Relaxed structures from a DFT study of the C54 TiSi2(001) / 4 atomic planes of hcp Ti(0001) / C54 TiSi2(001) junction

They can include metastable forms and reference structures, such as a clean host or a free molecule. Learned potentials proposed many of the starting structures, and made any amorphous part.

The stack (Si142Ti147), relaxed in r2SCAN under constraints:
289
Lattice="12.6462 0 0 6.3069 10.9922 0 0 0 43" pbc="T T F"
Ti 6.323 0 6.5
Si 9.066 0.53 6.5
Si 11.708 1.04 6.5
Ti 1.804 1.57 6.5
Si 4.547 2.1 6.5
Si 7.189 2.611 6.5
Ti 9.932 3.141 6.5
Si 12.674 3.671 6.5
Si 2.67 4.181 6.5
Ti 5.413 4.711 6.5
Si 8.156 5.241 6.5
Si 10.798 5.751 6.5
Ti 13.54 6.281 6.5
Si 16.283 6.811 6.5
Si 6.279 7.322 6.5
Ti 9.021 7.852 6.5
Si 11.764 8.382 6.5
Si 14.406 8.892 6.5
Ti 17.149 9.422 6.5
Si 7.245 9.952 6.5
Si 9.887 10.462 6.5
Ti 0 0 8.628
Si 2.743 0.53 8.628
Si 5.385 1.04 8.628
Ti 8.127 1.57 8.628
Si 10.87 2.1 8.628
Si 13.512 2.611 8.628
Ti 3.609 3.141 8.628
Si 6.351 3.671 8.628
Si 8.993 4.181 8.628
Ti 11.736 4.711 8.628
Si 14.479 5.241 8.628
Si 4.474 5.751 8.628
Ti 7.217 6.281 8.628
Si 9.96 6.811 8.628
Si 12.602 7.322 8.628
Ti 15.345 7.852 8.628
Si 5.441 8.382 8.628
Si 8.083 8.892 8.628
Ti 10.826 9.422 8.628
Si 13.568 9.952 8.628
Si 16.21 10.462 8.628
Si 3.184 1.793 10.73
Ti 5.885 2.333 10.712
Si 4.081 4.483 10.736
Ti 4.951 7.077 10.686
Si 7.633 0.258 10.775
Ti 10.369 0.8 10.76
Si 13.085 1.343 10.795
Si 8.626 2.915 10.835
Si 11.233 3.393 10.83
Ti 14.021 3.937 10.773
Si 6.79 4.903 10.762
Ti 9.489 5.495 10.794
Si 12.214 6.074 10.753
Si 14.85 6.536 10.792
Si 7.693 7.564 10.816
Si 10.314 8.106 10.821
Ti 13.095 8.636 10.787
Si 15.851 9.152 10.786
Si 5.868 9.657 10.785
Ti 8.579 10.186 10.764
Si 11.331 10.726 10.768
Si 4.968 3.4 12.696
Si 5.928 6.014 12.674
Si 1.502 0.396 12.774
Si 2.432 2.822 12.827
Si 12.993 5.086 12.832
Si 17.475 10.621 12.782
Ti 4.102 0.826 12.916
Si 6.809 1.32 12.909
Si 9.392 1.787 12.938
Ti 3.177 5.484 12.939
Si 14.124 7.62 12.937
Si 12.058 9.652 12.918
Ti 14.884 10.221 12.9
Si 10.466 4.483 12.966
Si 8.522 6.488 12.976
Ti 11.292 7.06 12.987
Si 16.696 8.005 12.96
Ti 6.735 8.584 12.978
Si 9.487 9.156 12.976
Ti 12.221 2.427 13.055
Ti 7.593 3.892 13.153
Si 6.533 10.651 14.54
Si 14.386 4.113 14.63
Ti 9.863 3.108 15.029
Ti 4.114 3.267 14.96
Ti 5.391 6.616 14.965
Si 14.232 9.087 15.035
Ti 17.106 9.496 15.017
Ti 12.514 10.982 14.983
Ti 1.563 1.663 15.05
Ti 13.507 6.445 15.149
Ti 9.05 7.765 15.104
Si 8.981 0.4 15.224
Si 8.484 5.242 15.279
Si 10.956 5.845 15.257
Si 11.696 8.424 15.251
Si 3.96 0.85 15.545
Si 11.56 1.348 15.477
Si 7.357 2.194 15.473
Si 12.339 3.827 15.645
Si 3.254 5.49 15.726
Si 6.309 4.328 15.774
Si 6.747 8.5 15.845
Si 8.597 10.208 15.796
Si 15.797 7.761 16.049
Ti 2.165 3.773 17.281
Ti 10.846 10.031 17.287
Ti 6.157 10.709 17.26
Ti 5.217 2.133 17.381
Ti 10.146 4.553 17.396
Ti 7.499 6.281 17.419
Ti 13.242 8.455 17.386
Ti 7.288 0.415 17.526
Ti 9.837 1.455 17.455
Ti 10.644 7.342 17.539
Ti 2.422 0.991 17.699
Ti 7.751 3.472 17.713
Ti 4.907 5.031 17.72
Ti 12.694 5.495 17.732
Ti 5.191 7.869 17.73
Ti 15.773 9.767 17.652
Ti 12.377 2.508 17.772
Ti 8.185 8.921 17.917
Ti 15.247 6.502 18.06
Ti 4.031 3.561 19.723
Ti 9.387 5.99 19.705
Ti 12.477 9.942 19.718
Ti 4.004 0.713 19.803
Ti 6.53 1.978 19.824
Ti 9.314 3.093 19.838
Ti 17.545 9.465 19.843
Ti 11.46 1.174 19.865
Ti 1.516 2.468 19.937
Ti 6.779 4.842 19.895
Ti 12.241 7.112 19.883
Ti 9.85 8.85 19.924
Ti 7.499 10.629 19.897
Ti 8.816 0.202 19.964
Ti 11.777 4.242 20.024
Ti 14.833 8.326 19.97
Ti 14.418 5.261 20.072
Ti 7.032 7.652 20.081
Ti 4.425 6.538 20.198
Ti 6.958 0.405 22.081
Ti 9.853 1.609 22.137
Ti 4.794 2.17 22.118
Ti 10.837 10.184 22.125
Ti 2.253 0.818 22.245
Ti 7.547 3.242 22.2
Ti 18.473 10.695 22.184
Ti 12.4 2.562 22.317
Ti 2.589 3.868 22.26
Ti 10.154 4.548 22.271
Ti 5.166 4.934 22.276
Ti 7.912 6.178 22.262
Ti 10.495 7.366 22.262
Ti 13.278 8.582 22.255
Ti 15.943 9.506 22.29
Ti 12.815 5.418 22.418
Ti 5.539 7.7 22.504
Ti 8.054 8.993 22.45
Ti 15.421 6.74 22.62
Ti 8.568 0.217 24.128
Ti 1.575 2.486 24.388
Ti 9.213 3.029 24.436
Ti 12.256 7.174 24.43
Ti 4.099 0.88 24.487
Ti 11.183 0.865 24.464
Ti 6.553 2.126 24.504
Ti 7.061 4.914 24.529
Ti 4.28 3.581 24.592
Ti 9.781 9.231 24.571
Ti 12.392 9.964 24.562
Ti 7.34 10.755 24.583
Ti 14.334 5.154 24.705
Ti 9.76 6.057 24.666
Ti 17.575 9.026 24.675
Ti 11.74 3.806 24.819
Ti 14.716 8.368 24.852
Ti 7.534 7.837 25.137
Ti 4.214 6.321 25.226
Si 15.952 10.41 26.232
Si 12.609 1.631 26.352
Si 7.672 2.957 26.638
Si 9.923 4.297 26.612
Si 11.785 5.852 26.593
Si 5.194 2.169 26.71
Si 12.792 8.563 26.738
Si 10.854 10.511 26.729
Ti 7.14 0.232 26.771
Ti 2.561 1.525 26.833
Si 13.557 3.79 26.787
Si 3.309 4.372 26.778
Si 8.393 9.827 26.751
Ti 9.946 1.797 26.903
Ti 5.951 4.8 26.918
Si 8.288 5.99 26.909
Ti 10.116 7.896 26.884
Ti 14.322 6.417 26.989
Si 5.839 7.389 27.014
Ti 18.411 10.089 26.996
Si 16.172 8.204 27.07
Ti 4.928 0.875 28.948
Si 7.782 1.442 28.893
Ti 13.009 2.363 28.921
Si 3.099 2.982 28.912
Ti 8.508 4.043 28.881
Si 11.243 4.477 28.92
Ti 4.032 5.682 28.884
Ti 12.133 7.124 28.895
Ti 7.603 8.637 28.902
Si 13.075 9.812 28.925
Ti 15.826 10.358 28.925
Si 2.158 0.254 28.952
Si 5.715 3.428 28.981
Si 13.809 4.969 28.987
Si 6.728 6.058 29.043
Si 9.442 6.667 29.02
Si 10.402 9.292 28.963
Si 14.79 7.692 29.057
Si 4.962 8.405 29.09
Si 10.35 1.934 29.258
Si 18.513 10.836 29.273
Si 8.503 0.365 31.078
Si 1.355 1.379 31.107
Si 3.96 1.912 31.095
Ti 6.727 2.439 31.089
Si 12.085 3.472 31.106
Ti 14.823 3.996 31.104
Si 4.948 4.559 31.086
Si 7.582 5.035 31.109
Ti 10.329 5.561 31.107
Si 13.08 6.111 31.101
Si 15.711 6.613 31.089
Ti 5.803 7.155 31.134
Si 8.573 7.677 31.092
Si 11.191 8.177 31.093
Ti 13.943 8.746 31.126
Si 16.633 9.297 31.149
Ti 9.437 10.285 31.106
Si 12.194 10.831 31.097
Ti 11.246 0.87 31.249
Si 9.412 3.019 31.153
Si 6.747 9.699 31.167
Ti 0.856 0.084 33.263
Si 3.598 0.614 33.263
Si 6.24 1.124 33.263
Ti 8.983 1.654 33.263
Si 11.726 2.184 33.263
Si 1.722 2.695 33.263
Ti 4.464 3.225 33.263
Si 7.207 3.755 33.263
Si 9.849 4.265 33.263
Ti 12.592 4.795 33.263
Si 15.334 5.325 33.263
Si 5.33 5.835 33.263
Ti 8.073 6.365 33.263
Si 10.816 6.895 33.263
Si 13.458 7.406 33.263
Ti 16.2 7.936 33.263
Si 6.297 8.466 33.263
Si 8.939 8.976 33.263
Ti 11.681 9.506 33.263
Si 14.424 10.036 33.263
Si 17.066 10.546 33.263
Ti 7.179 0.084 35.391
Si 9.922 0.614 35.391
Si 12.563 1.124 35.391
Ti 2.66 1.654 35.391
Si 5.403 2.184 35.391
Si 8.045 2.695 35.391
Ti 10.787 3.225 35.391
Si 13.53 3.755 35.391
Si 3.526 4.265 35.391
Ti 6.269 4.795 35.391
Si 9.011 5.325 35.391
Si 11.653 5.835 35.391
Ti 14.396 6.365 35.391
Si 4.493 6.895 35.391
Si 7.134 7.406 35.391
Ti 9.877 7.936 35.391
Si 12.62 8.466 35.391
Si 15.262 8.976 35.391
Ti 18.005 9.506 35.391
Si 8.101 10.036 35.391
Si 10.743 10.546 35.391

The stack (Si140Ti146), relaxed in r2SCAN under constraints:
286
Lattice="12.6462 0 0 6.3069 10.9922 0 0 0 43" pbc="T T F"
Ti 6.323 0 6.5
Si 9.066 0.53 6.5
Si 11.708 1.04 6.5
Ti 1.804 1.57 6.5
Si 4.547 2.1 6.5
Si 7.189 2.611 6.5
Ti 9.932 3.141 6.5
Si 12.674 3.671 6.5
Si 2.67 4.181 6.5
Ti 5.413 4.711 6.5
Si 8.156 5.241 6.5
Si 10.798 5.751 6.5
Ti 13.54 6.281 6.5
Si 16.283 6.811 6.5
Si 6.279 7.322 6.5
Ti 9.021 7.852 6.5
Si 11.764 8.382 6.5
Si 14.406 8.892 6.5
Ti 17.149 9.422 6.5
Si 7.245 9.952 6.5
Si 9.887 10.462 6.5
Ti 0 0 8.628
Si 2.743 0.53 8.628
Si 5.385 1.04 8.628
Ti 8.127 1.57 8.628
Si 10.87 2.1 8.628
Si 13.512 2.611 8.628
Ti 3.609 3.141 8.628
Si 6.351 3.671 8.628
Si 8.993 4.181 8.628
Ti 11.736 4.711 8.628
Si 14.479 5.241 8.628
Si 4.474 5.751 8.628
Ti 7.217 6.281 8.628
Si 9.96 6.811 8.628
Si 12.602 7.322 8.628
Ti 15.345 7.852 8.628
Si 5.441 8.382 8.628
Si 8.083 8.892 8.628
Ti 10.826 9.422 8.628
Si 13.568 9.952 8.628
Si 16.21 10.462 8.628
Si 7.65 0.238 10.748
Ti 13.986 3.944 10.75
Ti 13.093 8.639 10.724
Ti 10.385 0.77 10.769
Si 13.122 1.327 10.79
Si 3.119 1.834 10.769
Ti 5.871 2.337 10.755
Si 8.633 2.883 10.791
Si 11.23 3.387 10.792
Si 4.077 4.458 10.776
Si 6.736 4.961 10.788
Ti 9.483 5.497 10.78
Si 12.223 6.039 10.761
Si 14.878 6.507 10.769
Ti 4.971 7.067 10.774
Si 7.718 7.598 10.788
Si 10.308 8.12 10.781
Si 15.864 9.163 10.768
Si 5.813 9.67 10.791
Ti 8.553 10.218 10.774
Si 11.289 10.758 10.761
Si 2.173 2.83 12.808
Si 5.065 3.489 12.804
Si 14.099 7.616 12.797
Si 12.089 9.657 12.795
Si 1.287 0.234 12.915
Ti 4.067 0.862 12.909
Si 6.794 1.226 12.871
Si 9.419 1.737 12.901
Si 10.407 4.464 12.927
Si 13.059 4.984 12.877
Si 5.962 6.085 12.886
Si 8.56 6.514 12.949
Ti 11.271 7.092 12.915
Si 16.656 8.098 12.946
Ti 6.789 8.657 12.947
Si 9.512 9.249 12.946
Ti 14.865 10.154 12.892
Si 17.624 10.747 12.948
Ti 12.176 2.385 12.979
Ti 7.669 3.873 12.965
Ti 3.204 5.484 12.963
Si 3.612 3.191 14.724
Ti 13.303 6.564 14.851
Ti 12.634 10.686 14.943
Ti 1.636 1.618 14.985
Si 6.818 2.272 15.024
Ti 9.846 3.045 14.967
Ti 5.69 4.721 14.973
Ti 8.988 7.912 15.025
Si 8.929 0.368 15.112
Si 11.563 1.059 15.144
Si 12.738 3.867 15.127
Si 8.317 5.156 15.148
Si 10.813 5.768 15.115
Si 4.092 6.83 15.098
Ti 17.239 9.386 15.104
Si 9.838 10.673 15.055
Si 6.492 7.43 15.222
Si 11.462 8.375 15.213
Si 14.59 8.839 15.16
Si 7.228 10.049 15.159
Si 15.134 5.112 15.512
Ti 4.642 1.734 16.613
Ti 7.17 0.696 17.181
Ti 2.256 3.311 17.23
Ti 7.319 3.494 17.201
Ti 10.012 4.456 17.234
Ti 12.671 5.452 17.197
Ti 15.237 6.977 17.234
Ti 10.84 9.945 17.243
Ti 2.152 0.377 17.254
Ti 9.886 1.354 17.255
Ti 12.264 2.543 17.331
Ti 4.585 4.834 17.317
Ti 7.529 6.196 17.322
Ti 13.054 8.455 17.262
Ti 18.476 10.774 17.302
Ti 10.415 7.151 17.366
Ti 5.187 7.605 17.435
Ti 7.695 8.786 17.432
Ti 15.476 9.768 17.412
Ti 3.738 0.659 19.429
Ti 6.277 1.885 19.426
Ti 8.997 2.987 19.475
Ti 3.965 3.462 19.496
Ti 14.326 5.191 19.482
Ti 12.053 7.04 19.546
Ti 13.942 2.269 19.595
Ti 11.616 4.135 19.558
Ti 6.571 4.765 19.566
Ti 9.275 5.825 19.565
Ti 9.6 8.792 19.595
Ti 17.296 9.387 19.559
Ti 12.371 9.944 19.558
Ti 8.575 0.132 19.671
Ti 11.309 1.174 19.673
Ti 4.274 6.351 19.699
Ti 14.708 8.158 19.668
Ti 7.309 10.43 19.748
Ti 6.977 7.628 19.79
Ti 4.645 2.045 21.782
Ti 7.322 3.143 21.787
Ti 9.577 1.412 21.878
Ti 2.318 3.719 21.901
Ti 12.604 5.435 21.913
Ti 7.644 6.021 21.903
Ti 10.281 7.262 21.919
Ti 6.925 0.325 21.987
Ti 2.004 0.8 21.994
Ti 12.235 2.598 21.991
Ti 9.924 4.271 21.992
Ti 5.015 4.817 21.98
Ti 15.234 6.529 21.971
Ti 5.275 7.73 22.003
Ti 13.051 8.46 21.959
Ti 15.707 9.505 21.983
Ti 10.689 10.111 21.959
Ti 18.359 10.633 22.096
Ti 7.996 8.961 22.174
Ti 3.794 0.848 24.146
Ti 12.037 7.107 24.116
Ti 11.03 1.218 24.22
Ti 6.188 2.059 24.244
Ti 13.761 2.414 24.159
Ti 6.919 4.651 24.193
Ti 14.126 5.17 24.24
Ti 9.388 6.019 24.216
Ti 8.804 2.689 24.264
Ti 3.78 3.56 24.288
Ti 11.519 4.236 24.338
Ti 4.297 6.262 24.259
Ti 7.065 7.335 24.34
Ti 14.784 8.051 24.295
Ti 9.875 8.937 24.325
Ti 17.422 9.082 24.271
Ti 15.004 10.855 24.257
Ti 12.474 9.851 24.357
Ti 7.436 10.658 24.536
Si 9.319 1.199 26.4
Si 12.052 1.63 26.432
Si 4.671 2.465 26.41
Si 7.298 3.133 26.416
Si 2.823 4.755 26.421
Si 8.068 5.721 26.413
Si 10.812 6.236 26.386
Si 16.228 7.43 26.449
Si 11.596 8.72 26.45
Si 14.317 9.395 26.435
Si 9.718 10.68 26.397
Si 12.9 4.079 26.469
Ti 5.426 5.174 26.543
Ti 6.385 0.478 26.566
Ti 2.035 1.997 26.623
Ti 9.98 3.71 26.576
Ti 13.619 6.748 26.559
Si 6.161 7.985 26.58
Ti 17.151 10.055 26.62
Ti 8.873 8.241 26.654
Si 7.19 10.424 26.917
Ti 4.116 1.211 28.614
Si 6.894 1.824 28.635
Si 4.991 3.831 28.639
Ti 7.717 4.405 28.649
Ti 14.953 10.721 28.599
Si 11.394 0.285 28.707
Si 9.535 2.32 28.654
Ti 12.316 2.852 28.695
Si 2.395 3.411 28.665
Si 10.497 4.954 28.676
Si 13.102 5.431 28.664
Ti 15.862 5.998 28.658
Si 5.92 6.507 28.655
Si 8.539 6.962 28.731
Ti 11.301 7.51 28.663
Si 14.055 8.111 28.66
Si 16.685 8.594 28.663
Si 9.518 9.608 28.707
Si 12.161 10.104 28.651
Si 1.44 0.785 28.794
Ti 6.762 9.069 28.84
Si 5.087 0.224 30.787
Si 7.677 0.721 30.782
Ti 10.435 1.284 30.824
Si 13.186 1.799 30.844
Si 3.198 2.298 30.79
Ti 5.94 2.831 30.801
Si 8.68 3.369 30.8
Si 11.295 3.875 30.806
Ti 14.058 4.401 30.81
Si 4.167 4.925 30.79
Si 6.778 5.443 30.802
Ti 9.541 5.963 30.829
Si 12.294 6.507 30.804
Si 14.897 7.024 30.797
Ti 5.003 7.553 30.809
Si 10.402 8.571 30.819
Ti 13.123 9.114 30.815
Si 15.866 9.669 30.792
Si 18.485 10.19 30.847
Si 7.786 8.053 30.859
Ti 8.634 10.67 30.855
Ti 12.704 0.477 32.957
Si 2.8 1.007 32.957
Si 5.442 1.517 32.957
Ti 8.185 2.047 32.957
Si 10.928 2.577 32.957
Si 13.57 3.088 32.957
Ti 3.666 3.618 32.957
Si 6.409 4.148 32.957
Si 9.051 4.658 32.957
Ti 11.793 5.188 32.957
Si 14.536 5.718 32.957
Si 4.532 6.228 32.957
Ti 7.275 6.758 32.957
Si 10.017 7.288 32.957
Si 12.659 7.799 32.957
Ti 15.402 8.329 32.957
Si 5.499 8.859 32.957
Si 8.141 9.369 32.957
Ti 10.883 9.899 32.957
Si 13.626 10.429 32.957
Si 16.268 10.939 32.957
Ti 6.381 0.477 35.085
Si 9.123 1.007 35.085
Si 11.765 1.517 35.085
Ti 1.862 2.047 35.085
Si 4.605 2.577 35.085
Si 7.246 3.088 35.085
Ti 9.989 3.618 35.085
Si 12.732 4.148 35.085
Si 2.728 4.658 35.085
Ti 5.47 5.188 35.085
Si 8.213 5.718 35.085
Si 10.855 6.228 35.085
Ti 13.598 6.758 35.085
Si 16.34 7.288 35.085
Si 6.336 7.799 35.085
Ti 9.079 8.329 35.085
Si 11.822 8.859 35.085
Si 14.464 9.369 35.085
Ti 17.206 9.899 35.085
Si 7.303 10.429 35.085
Si 9.945 10.939 35.085

The stack (Si140Ti146), relaxed in r2SCAN under constraints:
286
Lattice="12.6462 0 0 6.3069 10.9922 0 0 0 43" pbc="T T F"
Ti 6.323 0 6.5
Si 9.066 0.53 6.5
Si 11.708 1.04 6.5
Ti 1.804 1.57 6.5
Si 4.547 2.1 6.5
Si 7.189 2.611 6.5
Ti 9.932 3.141 6.5
Si 12.674 3.671 6.5
Si 2.67 4.181 6.5
Ti 5.413 4.711 6.5
Si 8.156 5.241 6.5
Si 10.798 5.751 6.5
Ti 13.54 6.281 6.5
Si 16.283 6.811 6.5
Si 6.279 7.322 6.5
Ti 9.021 7.852 6.5
Si 11.764 8.382 6.5
Si 14.406 8.892 6.5
Ti 17.149 9.422 6.5
Si 7.245 9.952 6.5
Si 9.887 10.462 6.5
Ti 0 0 8.628
Si 2.743 0.53 8.628
Si 5.385 1.04 8.628
Ti 8.127 1.57 8.628
Si 10.87 2.1 8.628
Si 13.512 2.611 8.628
Ti 3.609 3.141 8.628
Si 6.351 3.671 8.628
Si 8.993 4.181 8.628
Ti 11.736 4.711 8.628
Si 14.479 5.241 8.628
Si 4.474 5.751 8.628
Ti 7.217 6.281 8.628
Si 9.96 6.811 8.628
Si 12.602 7.322 8.628
Ti 15.345 7.852 8.628
Si 5.441 8.382 8.628
Si 8.083 8.892 8.628
Ti 10.826 9.422 8.628
Si 13.568 9.952 8.628
Si 16.21 10.462 8.628
Ti 4.961 7.066 10.641
Si 4.043 4.504 10.735
Si 6.802 4.905 10.727
Si 15.776 9.213 10.738
Si 7.643 0.24 10.779
Ti 10.387 0.763 10.782
Si 13.137 1.318 10.796
Si 3.118 1.818 10.806
Ti 5.86 2.36 10.752
Si 8.625 2.882 10.799
Si 11.245 3.381 10.796
Ti 13.996 3.95 10.762
Ti 9.49 5.489 10.785
Si 12.244 6.037 10.796
Si 14.858 6.562 10.808
Si 7.714 7.577 10.79
Si 10.315 8.114 10.798
Ti 13.086 8.637 10.798
Si 5.799 9.667 10.788
Ti 8.535 10.196 10.794
Si 11.307 10.76 10.807
Si 5.913 6.045 12.622
Si 16.712 8.127 12.63
Si 6.77 1.248 12.835
Si 2.197 2.899 12.833
Si 5.005 3.605 12.794
Si 1.212 0.174 12.927
Si 9.498 1.865 12.864
Si 10.45 4.491 12.926
Si 8.514 6.453 12.939
Ti 11.276 7.07 12.946
Si 12.076 9.623 12.905
Ti 4.088 0.901 13.022
Ti 12.183 2.331 13.001
Ti 7.653 3.84 12.991
Si 13.13 5.008 12.957
Ti 3.234 5.56 12.958
Si 14.143 7.639 12.986
Ti 6.727 8.568 12.978
Si 9.462 9.2 12.983
Ti 14.864 10.226 13.006
Si 17.601 10.672 12.98
Si 5.828 2.576 14.849
Si 3.548 3.421 14.823
Si 8.314 1.189 14.946
Ti 1.706 1.641 14.921
Ti 5.826 5.276 14.888
Ti 6.001 0 14.963
Ti 10.156 3.083 14.991
Ti 8.935 7.747 15.037
Ti 16.319 8.004 14.989
Ti 13.503 6.421 15.094
Si 7.264 10.009 15.145
Si 12.831 3.778 15.153
Si 8.446 5.01 15.159
Si 10.896 5.691 15.164
Si 11.57 8.363 15.191
Si 9.659 10.586 15.153
Si 11.828 1.053 15.331
Si 14.031 9.137 15.265
Si 16.275 10.491 15.275
Si 6.342 7.826 15.531
Si 3.361 5.631 15.619
Ti 4.224 1.575 16.738
Ti 7.461 3.027 16.745
Ti 2.106 3.556 17.065
Ti 18.097 9.994 17.12
Ti 1.699 0.436 17.248
Ti 9.699 1.224 17.189
Ti 4.871 4.281 17.263
Ti 9.822 4.338 17.343
Ti 12.42 5.184 17.308
Ti 7.506 5.999 17.334
Ti 10.725 9.795 17.294
Ti 7.052 0.042 17.408
Ti 4.979 7.094 17.441
Ti 10.356 7.072 17.357
Ti 12.967 8.211 17.414
Ti 12.184 2.399 17.481
Ti 7.85 8.702 17.523
Ti 15.563 9.241 17.476
Ti 15.003 6.385 17.735
Ti 6.161 1.67 19.382
Ti 8.844 2.666 19.439
Ti 3.595 0.354 19.462
Ti 11.181 0.816 19.539
Ti 3.847 3.185 19.527
Ti 6.629 4.435 19.481
Ti 1.325 2.122 19.551
Ti 11.946 6.809 19.641
Ti 11.419 3.906 19.693
Ti 14.121 4.879 19.654
Ti 9.18 5.693 19.654
Ti 9.556 8.523 19.685
Ti 17.199 8.96 19.671
Ti 12.197 9.68 19.703
Ti 7.165 10.273 19.674
Ti 4.194 6.069 19.781
Ti 6.805 7.327 19.757
Ti 14.501 7.988 19.845
Ti 14.878 10.818 19.753
Ti 1.959 0.584 21.846
Ti 12.298 2.174 21.819
Ti 7.13 2.853 21.842
Ti 4.486 1.702 21.909
Ti 4.883 4.61 21.942
Ti 12.608 5.274 21.886
Ti 18.14 10.429 21.929
Ti 9.544 1.186 21.972
Ti 2.204 3.53 21.956
Ti 9.733 3.985 21.96
Ti 10.232 6.854 22.022
Ti 10.469 9.807 22.003
Ti 7.573 5.83 22.091
Ti 5.166 7.581 22.143
Ti 12.875 8.219 22.124
Ti 7.838 8.686 22.07
Ti 6.804 0.049 22.152
Ti 15.105 6.396 22.193
Ti 15.526 9.328 22.166
Ti 11.735 3.8 23.916
Ti 1.377 2.052 24.183
Ti 8.599 2.597 24.208
Ti 6.532 4.511 24.203
Ti 12.064 6.603 24.2
Ti 3.403 0.16 24.31
Ti 11.09 1.196 24.27
Ti 6.023 1.71 24.327
Ti 3.897 3.38 24.268
Ti 4.271 6.227 24.29
Ti 9.519 8.214 24.333
Ti 7.114 10.398 24.253
Ti 9.436 5.395 24.442
Ti 6.91 7.312 24.429
Ti 17.207 9.385 24.41
Ti 11.913 9.581 24.425
Ti 14.249 4.781 24.477
Ti 14.609 8.027 24.475
Ti 14.543 10.818 24.594
Si 10.263 3.318 25.943
Si 11.945 4.968 26.318
Si 13.838 6.501 26.303
Si 1.834 0.506 26.449
Si 5.373 3.503 26.433
Si 18.34 10.89 26.384
Si 2.596 3.004 26.462
Si 6.177 5.974 26.491
Si 8.731 6.74 26.487
Si 4.621 7.842 26.467
Si 10.079 9.606 26.466
Si 7.202 1.515 26.584
Ti 12.588 2.496 26.563
Ti 7.16 8.832 26.647
Si 15.529 9.546 26.587
Ti 9.812 1.02 26.717
Ti 4.507 1.061 26.672
Ti 8.007 4.114 26.661
Ti 3.509 5.507 26.716
Ti 11.504 7.448 26.673
Si 12.718 9.994 26.719
Ti 17.454 9.602 28.565
Si 11.933 1.219 28.667
Ti 2.105 1.767 28.715
Ti 10.253 3.344 28.674
Si 12.98 3.874 28.705
Ti 5.734 4.883 28.733
Si 8.535 5.475 28.717
Si 11.097 5.961 28.693
Si 16.586 6.97 28.746
Si 6.599 7.472 28.724
Ti 9.372 8.106 28.665
Si 7.612 10.193 28.708
Si 10.256 10.7 28.745
Si 4.904 2.334 28.776
Si 7.565 2.793 28.758
Si 2.928 4.341 28.786
Ti 13.87 6.507 28.779
Si 12.149 8.602 28.786
Si 14.684 9.103 28.781
Ti 6.688 0.255 28.854
Si 9.35 0.709 29.045
Ti 0.321 0.216 30.847
Si 11.163 2.296 30.838
Si 10.296 7.029 30.843
Si 5.793 8.593 30.817
Si 8.387 9.092 30.85
Si 3.064 0.753 30.872
Si 5.671 1.267 30.912
Si 13.802 2.823 30.862
Ti 3.926 3.349 30.899
Si 6.689 3.902 30.887
Si 9.306 4.386 30.863
Ti 12.048 4.926 30.857
Si 14.823 5.449 30.89
Si 4.806 5.955 30.879
Ti 7.551 6.491 30.876
Si 12.907 7.526 30.902
Ti 15.679 8.053 30.881
Ti 11.174 9.644 30.887
Si 13.922 10.156 30.915
Si 16.614 10.606 30.909
Ti 8.41 1.81 30.971
Si 7.974 0.467 33.026
Ti 10.716 0.997 33.026
Si 13.459 1.526 33.026
Si 3.455 2.037 33.026
Ti 6.198 2.567 33.026
Si 8.94 3.097 33.026
Si 11.582 3.607 33.026
Ti 14.325 4.137 33.026
Si 4.421 4.667 33.026
Si 7.063 5.178 33.026
Ti 9.806 5.707 33.026
Si 12.549 6.237 33.026
Si 15.191 6.748 33.026
Ti 5.287 7.278 33.026
Si 8.03 7.808 33.026
Si 10.672 8.318 33.026
Ti 13.415 8.848 33.026
Si 16.157 9.378 33.026
Si 6.153 9.889 33.026
Ti 8.896 10.418 33.026
Si 11.639 10.948 33.026
Si 1.651 0.467 35.154
Ti 4.393 0.997 35.154
Si 7.136 1.526 35.154
Si 9.778 2.037 35.154
Ti 12.521 2.567 35.154
Si 2.617 3.097 35.154
Si 5.259 3.607 35.154
Ti 8.002 4.137 35.154
Si 10.745 4.667 35.154
Si 13.386 5.178 35.154
Ti 3.483 5.707 35.154
Si 6.226 6.237 35.154
Si 8.868 6.748 35.154
Ti 11.61 7.278 35.154
Si 14.353 7.808 35.154
Si 16.995 8.318 35.154
Ti 7.092 8.848 35.154
Si 9.834 9.378 35.154
Si 12.476 9.889 35.154
Ti 15.219 10.418 35.154
Si 17.962 10.948 35.154
